Relaxed structures from a DFT study of MoOBr3 adsorbed on Si-terminated hexagonal MoSi2(10-11)

They can include metastable forms and reference structures, such as a clean host or a free molecule. Learned potentials proposed many of the starting structures, and made any amorphous part.

A slab (Br3Mo19OSi42), relaxed in rev-vdW-DF2 with the first 27 atoms held:
65
Lattice="10.3614 0 0 -1.1248 10.3002 0 0 0 22.5" pbc="T T F"
Si 4.466 0.665 6
Si 9.451 2.389 6.018
Si 7.545 4.098 6
Si 2.169 5.822 6.018
Si 0.262 7.532 6
Si 5.248 9.255 6.018
Si 1.502 1.751 6.596
Si 4.58 5.184 6.596
Si 7.659 8.617 6.596
Si 7.383 1.099 7.139
Mo 5.476 2.832 7.148
Si 0.1 4.532 7.139
Mo 8.555 6.265 7.148
Si 3.179 7.965 7.139
Mo 1.273 9.699 7.148
Mo 9.818 0.487 7.717
Mo 2.536 3.92 7.717
Mo 5.614 7.354 7.717
Si 3.408 1.566 8.296
Mo 8.417 3.292 8.287
Si 6.487 4.999 8.296
Mo 1.134 6.726 8.287
Si -0.796 8.433 8.296
Mo 4.213 10.159 8.287
Si 0.491 2.657 8.839
Si 3.57 6.09 8.839
Si 6.649 9.524 8.839
Si 1.386 0.368 9.376
Si 6.376 2.092 9.412
Si 4.462 3.804 9.369
Si 9.449 5.55 9.447
Si 7.546 7.233 9.379
Si 2.16 8.945 9.428
Si 8.763 1.447 10.063
Si 1.47 4.926 10.073
Si 4.579 8.351 10.083
Si 4.3 0.803 10.491
Si 7.299 4.241 10.525
Mo 5.455 5.997 10.501
Mo 8.516 9.392 10.476
Mo 2.3 2.534 10.561
Si 0.1 7.666 10.562
Mo 6.729 0.192 11.208
Mo 9.675 3.612 11.179
Mo 2.529 7.08 11.221
Mo 5.251 3.033 11.604
Mo 1.062 9.913 11.614
Mo 8.414 6.53 11.678
Si 0.267 1.243 11.816
Si 3.395 4.724 11.825
Si 6.469 8.135 11.822
Si 3.492 9.333 12.251
Si 7.616 2.42 12.354
Si 1.35 3.898 12.626
Si 3.509 1.513 12.706
Si 8.796 0.042 12.839
Si 0.501 6.46 12.761
Si 9.378 8.691 12.812
Si 5.956 5.007 12.917
Si 4.613 6.932 12.892
O 7.563 5.476 13.339
Mo 9.345 4.528 13.503
Br 0.988 3.119 14.814
Br 7.897 2.771 14.885
Br 0.077 6.543 15.224

A slab (Br3Mo19OSi42), relaxed in rev-vdW-DF2 with the first 27 atoms held:
65
Lattice="10.3614 0 0 -1.1248 10.3002 0 0 0 22.5" pbc="T T F"
Si 4.466 0.665 6
Si 9.451 2.389 6.018
Si 7.545 4.098 6
Si 2.169 5.822 6.018
Si 0.262 7.532 6
Si 5.248 9.255 6.018
Si 1.502 1.751 6.596
Si 4.58 5.184 6.596
Si 7.659 8.617 6.596
Si 7.383 1.099 7.139
Mo 5.476 2.832 7.148
Si 0.1 4.532 7.139
Mo 8.555 6.265 7.148
Si 3.179 7.965 7.139
Mo 1.273 9.699 7.148
Mo 9.818 0.487 7.717
Mo 2.536 3.92 7.717
Mo 5.614 7.354 7.717
Si 3.408 1.566 8.296
Mo 8.417 3.292 8.287
Si 6.487 4.999 8.296
Mo 1.134 6.726 8.287
Si -0.796 8.433 8.296
Mo 4.213 10.159 8.287
Si 0.491 2.657 8.839
Si 3.57 6.09 8.839
Si 6.649 9.524 8.839
Si 1.386 0.368 9.376
Si 6.376 2.092 9.412
Si 4.462 3.804 9.368
Si 9.449 5.55 9.447
Si 7.546 7.233 9.379
Si 2.16 8.945 9.428
Si 8.763 1.447 10.064
Si 1.47 4.926 10.073
Si 4.58 8.351 10.084
Si 4.3 0.803 10.491
Si 7.3 4.241 10.525
Mo 5.456 5.997 10.501
Mo 8.516 9.392 10.476
Mo 2.301 2.533 10.561
Si 0.101 7.666 10.562
Mo 6.73 0.192 11.208
Mo 9.676 3.612 11.179
Mo 2.529 7.079 11.222
Mo 5.251 3.033 11.603
Mo 1.063 9.912 11.614
Mo 8.415 6.53 11.678
Si 0.268 1.242 11.817
Si 3.394 4.724 11.826
Si 6.47 8.135 11.822
Si 3.492 9.333 12.252
Si 7.616 2.421 12.356
Si 1.349 3.896 12.625
Si 3.51 1.512 12.707
Si 8.796 0.041 12.839
Si 0.502 6.462 12.761
Si 9.378 8.691 12.813
Si 5.954 5.006 12.918
Si 4.614 6.932 12.892
O 7.562 5.476 13.336
Mo 9.345 4.532 13.504
Br 0.995 3.124 14.815
Br 7.9 2.771 14.886
Br 0.067 6.547 15.226

A slab (Br3Mo19OSi42), relaxed in rev-vdW-DF2 with the first 27 atoms held:
65
Lattice="10.3614 0 0 -1.1248 10.3002 0 0 0 22.5" pbc="T T F"
Si 4.466 0.665 6
Si 9.451 2.389 6.018
Si 7.545 4.098 6
Si 2.169 5.822 6.018
Si 0.262 7.532 6
Si 5.248 9.255 6.018
Si 1.502 1.751 6.596
Si 4.58 5.184 6.596
Si 7.659 8.617 6.596
Si 7.383 1.099 7.139
Mo 5.476 2.832 7.148
Si 0.1 4.532 7.139
Mo 8.555 6.265 7.148
Si 3.179 7.965 7.139
Mo 1.273 9.699 7.148
Mo 9.818 0.487 7.717
Mo 2.536 3.92 7.717
Mo 5.614 7.354 7.717
Si 3.408 1.566 8.296
Mo 8.417 3.292 8.287
Si 6.487 4.999 8.296
Mo 1.134 6.726 8.287
Si -0.796 8.433 8.296
Mo 4.213 10.159 8.287
Si 0.491 2.657 8.839
Si 3.57 6.09 8.839
Si 6.649 9.524 8.839
Si 1.392 0.37 9.373
Si 6.372 2.097 9.415
Si 4.458 3.807 9.379
Si 9.447 5.552 9.443
Si 7.536 7.231 9.382
Si 2.162 8.957 9.416
Si 8.77 1.457 10.068
Si 1.47 4.909 10.093
Si 4.589 8.347 10.065
Si 4.296 0.805 10.49
Mo 5.458 5.987 10.496
Si 0.082 7.698 10.538
Mo 8.511 9.394 10.467
Mo 2.292 2.534 10.589
Si 7.315 4.232 10.559
Mo 6.734 0.187 11.193
Mo 9.73 3.62 11.169
Mo 2.545 7.06 11.164
Mo 5.228 3.023 11.606
Mo 1.076 9.89 11.598
Mo 8.386 6.536 11.695
Si 0.285 1.224 11.809
Si 6.444 8.136 11.811
Si 3.296 4.662 11.894
Si 3.495 9.326 12.242
Si 7.615 2.411 12.36
Si 0.577 6.272 12.446
Si 8.781 0.017 12.816
Si 3.477 1.516 12.766
Si 9.395 8.691 12.82
Si 1.307 3.643 12.915
Si 5.891 4.986 12.938
Si 4.553 6.909 12.859
O 7.484 5.459 13.342
Mo 9.39 4.751 13.47
Br 2.067 2.296 14.783
Br 8.153 2.688 14.763
Br 0.005 5.478 15.67

A slab (Br3Mo19OSi42), relaxed in rev-vdW-DF2 with the first 27 atoms held:
65
Lattice="10.3614 0 0 -1.1248 10.3002 0 0 0 22.5" pbc="T T F"
Si 4.466 0.665 6
Si 9.451 2.389 6.018
Si 7.545 4.098 6
Si 2.169 5.822 6.018
Si 0.262 7.532 6
Si 5.248 9.255 6.018
Si 1.502 1.751 6.596
Si 4.58 5.184 6.596
Si 7.659 8.617 6.596
Si 7.383 1.099 7.139
Mo 5.476 2.832 7.148
Si 0.1 4.532 7.139
Mo 8.555 6.265 7.148
Si 3.179 7.965 7.139
Mo 1.273 9.699 7.148
Mo 9.818 0.487 7.717
Mo 2.536 3.92 7.717
Mo 5.614 7.354 7.717
Si 3.408 1.566 8.296
Mo 8.417 3.292 8.287
Si 6.487 4.999 8.296
Mo 1.134 6.726 8.287
Si -0.796 8.433 8.296
Mo 4.213 10.159 8.287
Si 0.491 2.657 8.839
Si 3.57 6.09 8.839
Si 6.649 9.524 8.839
Si 1.392 0.37 9.373
Si 6.372 2.097 9.415
Si 4.459 3.807 9.379
Si 9.447 5.551 9.443
Si 7.536 7.231 9.382
Si 2.162 8.957 9.416
Si 8.77 1.457 10.068
Si 1.47 4.909 10.092
Si 4.589 8.347 10.064
Si 4.296 0.805 10.491
Mo 5.459 5.987 10.496
Si 0.082 7.698 10.539
Mo 8.511 9.394 10.467
Mo 2.292 2.534 10.588
Si 7.315 4.232 10.559
Mo 6.734 0.186 11.193
Mo 9.73 3.62 11.169
Mo 2.546 7.061 11.164
Mo 5.228 3.023 11.606
Mo 1.076 9.89 11.598
Mo 8.386 6.535 11.695
Si 0.284 1.224 11.809
Si 6.444 8.135 11.811
Si 3.296 4.663 11.893
Si 3.495 9.326 12.241
Si 7.614 2.41 12.36
Si 0.577 6.269 12.445
Si 8.78 0.017 12.816
Si 3.476 1.517 12.765
Si 9.395 8.691 12.82
Si 1.309 3.642 12.912
Si 5.892 4.987 12.938
Si 4.553 6.909 12.859
O 7.485 5.459 13.342
Mo 9.39 4.75 13.471
Br 2.065 2.3 14.783
Br 8.153 2.687 14.763
Br 0.009 5.469 15.671
